Relaxed structures from a DFT study of a Ti vacancy in a stack of monoclinic HfO2(010) between TiN(001) electrodes

They can include metastable forms and reference structures, such as a clean host or a free molecule. Learned potentials proposed many of the starting structures, and made any amorphous part.

A periodic cell (Hf56N60O112Ti59), relaxed in r2SCAN:
287
Lattice="10.59 0 0 3.6134 10.0883 0 0.1023 0.1834 29.9502" pbc="T T T"
Ti 7.408 0.628 0.04
Ti 3.315 1.357 0.014
Ti 8.051 4.88 0.018
N 5.98 5.286 0.013
N 12.441 6.136 0.031
Ti 6.302 7.385 0.026
Ti 8.675 9.074 0.016
N 6.599 9.457 0.021
N 9.438 0.219 0.069
N 5.328 1.065 0.06
Ti 9.72 2.348 0.072
Ti 5.726 3.151 0.051
Ti 1.502 4.089 0.067
N 10.737 8.64 0.069
Ti 4.502 9.818 0.072
Ti 12.718 8.227 0.172
N 7.404 0.655 2.13
Ti 5.35 1.052 2.146
N 3.293 1.484 2.077
Ti 1.235 1.909 2.098
N 9.774 2.346 2.121
Ti 7.728 2.761 2.115
N 5.666 3.174 2.079
Ti 3.604 3.614 2.059
N 1.55 4.01 2.116
Ti 10.092 4.452 2.112
N 8.03 4.863 2.101
Ti 5.973 5.287 2.101
N 3.922 5.694 2.101
N 10.396 6.54 2.13
Ti 8.34 6.961 2.119
N 6.297 7.365 2.109
Ti 4.254 7.771 2.106
N 12.764 8.217 2.138
N 8.649 9.051 2.132
Ti 6.612 9.457 2.133
N 4.54 9.889 2.12
Ti 9.451 0.261 2.162
Ti 12.45 6.093 2.151
Ti 10.68 8.637 2.177
Ti 5.665 3.187 4.139
N 9.463 0.231 4.24
N 5.358 1.065 4.24
Ti 3.303 1.498 4.229
N 1.249 1.909 4.201
Ti 9.788 2.342 4.221
N 7.726 2.755 4.228
N 3.612 3.589 4.21
Ti 1.553 4.014 4.219
N 10.087 4.436 4.25
N 5.979 5.269 4.234
Ti 6.29 7.364 4.247
N 4.236 7.786 4.223
N 6.602 9.472 4.239
Ti 4.55 9.893 4.224
Ti 7.412 0.666 4.257
Ti 8.027 4.852 4.258
Ti 3.933 5.67 4.256
N 12.46 6.113 4.254
Ti 10.391 6.526 4.287
N 8.345 6.948 4.257
Ti 12.77 8.213 4.263
N 10.713 8.64 4.271
Ti 8.658 9.03 4.25
N 5.667 3.172 6.247
Ti 9.488 0.218 6.325
Ti 5.368 1.152 6.337
N 3.324 1.494 6.337
Ti 1.296 1.913 6.282
N 9.795 2.327 6.323
Ti 7.657 2.781 6.344
N 1.559 4.008 6.346
Ti 4.236 7.784 6.337
Ti 6.613 9.478 6.349
N 4.562 9.899 6.327
N 7.424 0.657 6.378
Ti 3.685 3.562 6.351
Ti 10.057 4.449 6.393
N 8.014 4.834 6.375
Ti 5.974 5.2 6.386
N 3.924 5.673 6.359
Ti 12.453 6.125 6.37
N 10.4 6.525 6.368
Ti 8.349 6.901 6.403
N 6.288 7.356 6.361
N 12.777 8.218 6.351
Ti 10.711 8.616 6.391
N 8.661 9.049 6.352
Ti 7.38 0.844 8.428
N 5.389 0.942 8.373
Ti 3.373 1.609 8.408
N 1.301 1.924 8.373
Ti 9.87 2.256 8.379
N 7.806 2.718 8.395
N 3.533 3.589 8.442
Ti 1.524 3.96 8.392
Ti 7.879 4.681 8.436
Ti 3.93 5.543 8.417
Ti 10.441 6.498 8.399
Ti 6.191 7.375 8.411
N 4.247 7.793 8.431
Ti 12.874 8.281 8.394
Ti 8.636 9.115 8.364
Ti 4.582 9.95 8.392
N 9.509 0.235 8.468
N 6.629 9.457 8.535
N 10.043 4.419 8.586
N 5.949 5.346 8.589
N 12.476 6.136 8.56
N 8.369 6.932 8.553
N 10.701 8.648 8.551
O 3.313 1.356 10.402
O 7.759 0.618 10.518
O 9.93 2.241 10.451
O 3.79 5.334 10.516
O 6.435 7.386 10.514
O 4.572 9.923 10.463
O 12.046 4.265 10.607
O 7.964 4.906 10.595
O 12.7 8.322 10.566
O 10.474 6.575 10.67
Hf 8.356 6.893 10.72
Hf 10.694 8.932 10.714
O 8.635 8.975 10.688
Hf 9.992 4.128 10.797
Hf 6.489 9.541 10.788
Hf 12.66 6.281 10.914
Hf 9.743 0.341 11.176
Hf 5.728 5.202 11.188
Hf 3.152 3.061 11.396
O 5.274 3.258 11.415
O 4.978 6.666 12.419
O 1.489 2.527 12.544
O 9.642 4.2 12.806
O 8.542 6.863 12.843
O 11.005 9.024 12.785
O 6.32 9.242 12.819
O 9.268 1.401 12.914
O 3.977 1.663 12.921
O 12.46 6.271 12.902
O 3.347 9.157 12.858
O 3.726 4.18 13.019
O 6.64 4.615 12.986
Hf 5.339 3.061 13.658
Hf 4.796 8.043 13.721
Hf 10.7 2.726 13.846
Hf 9.917 7.838 13.994
Hf 8.215 5.051 14.165
Hf 3.714 0.261 14.282
Hf 12.669 9.979 14.287
Hf 2.836 5.309 14.36
O 5.536 1.212 14.804
O 9.976 6.133 14.933
O 10.72 1.05 14.983
O 4.506 6.315 14.982
O 1.469 3.842 15.192
O 8.59 8.84 15.166
O 6.811 3.752 15.293
O 5.955 8.877 15.341
O 9.413 3.73 15.397
O 4.205 3.765 15.431
O 11.227 8.764 15.386
O 3.286 8.729 15.466
O 7.285 6.265 15.604
O 8.142 1.147 15.713
O 2.793 1.247 15.711
O 12.54 6.224 15.929
Hf 6.405 0.188 16.346
Hf 5.572 5.168 16.342
Hf 10.844 5.125 16.458
Hf 4.696 10.17 16.464
Hf 2.858 2.948 16.848
Hf 8.125 2.891 16.819
Hf 7.274 7.926 16.81
Hf 12.577 7.954 16.943
O 1.104 1.871 17.498
O 6.381 1.856 17.489
O 5.586 6.902 17.5
O 10.803 6.89 17.55
O 8.708 9.325 17.775
O 4.28 4.328 17.903
O 6.918 4.303 17.941
O 9.56 4.281 17.911
O 3.429 9.345 17.947
O 1.629 4.291 17.958
O 6.084 9.34 17.966
O 11.345 9.358 18.006
O 3.758 1.873 18.32
O 8.187 6.894 18.33
O 9.025 1.849 18.354
O 2.906 6.909 18.418
Hf 5.509 2.932 18.992
Hf 10.783 2.895 19.004
Hf 4.668 7.929 19.022
Hf 9.914 7.962 18.994
Hf 3.754 0.127 19.408
Hf 8.207 5.138 19.432
Hf 9.028 0.124 19.453
Hf 2.933 5.148 19.453
O 5.508 1.177 20.09
O 10.778 1.173 20.092
O 4.672 6.196 20.105
O 9.933 6.222 20.117
O 1.503 3.769 20.458
O 6.804 3.756 20.466
O 5.93 8.825 20.462
O 8.572 8.839 20.537
O 11.217 8.809 20.507
O 4.162 3.765 20.578
O 9.435 3.756 20.566
O 3.29 8.821 20.571
O 2.858 1.162 20.903
O 7.283 6.211 20.899
O 8.14 1.163 20.978
O 12.625 6.207 20.961
Hf 6.397 0.145 21.602
Hf 1.096 0.16 21.577
Hf 5.596 5.149 21.597
Hf 10.87 5.161 21.564
Hf 2.881 2.859 22.039
Hf 7.29 7.93 21.987
Hf 12.603 7.953 22.021
Hf 8.21 2.871 22.105
O 1.142 1.876 22.682
O 10.909 6.845 22.749
O 5.556 6.898 22.701
O 6.442 1.814 22.821
O 9.599 4.36 23.039
O 1.736 4.269 23.098
O 4.308 4.295 23.109
O 6.932 4.263 23.102
O 11.385 9.321 23.124
O 3.429 9.415 23.057
O 6.106 9.355 23.073
O 8.713 9.359 23.088
O 8.229 6.881 23.439
O 9.259 1.844 23.544
O 3.726 1.845 23.604
O 2.933 6.981 23.596
Hf 10.876 3.053 24.202
Hf 9.928 7.921 24.162
Hf 4.694 8.119 24.151
Hf 5.457 2.915 24.268
Hf 2.991 5.222 24.535
Hf 8.173 5.16 24.586
Hf 7.336 10.086 24.622
Hf 12.604 10.113 24.644
O 5.189 1.261 25.527
O 11.859 4.806 25.466
O 4.74 6.573 25.529
O 0.923 1.851 25.635
O 9.369 3.781 25.633
O 6.798 3.932 25.601
O 9.619 6.357 25.579
O 8.549 8.731 25.602
O 11.14 8.89 25.572
O 5.857 9.068 25.615
O 4.133 3.976 25.721
O 3.292 8.879 25.693
O 7.959 1.361 25.758
Hf 9.996 10.161 26.623
Hf 6.04 5.436 26.918
Hf 10.532 4.86 27.042
Hf 7.921 2.863 27.21
Hf 8.505 7.27 27.23
Hf 4.58 8.137 27.194
Hf 1.172 1.823 27.617
O 8.142 5.063 27.737
O 3.2 1.81 27.804
Hf 3.729 3.742 27.766
O 6.448 7.365 27.757
O 9.89 2.789 27.884
O 5.848 3.505 27.881
O 1.653 4.027 27.882
O 4.132 5.926 27.855
O 10.399 6.647 27.931
O 4.514 9.984 27.943
O 8.924 9.15 27.993
O 7.355 1.069 28.057
N 4.302 7.985 29.783
N 1.312 2.052 29.896
N 7.829 2.962 29.892
N 3.711 3.779 29.885
N 10.186 4.642 29.943
Ti 4.015 5.975 29.944
Ti 10.517 6.735 29.941
N 8.442 7.14 29.882
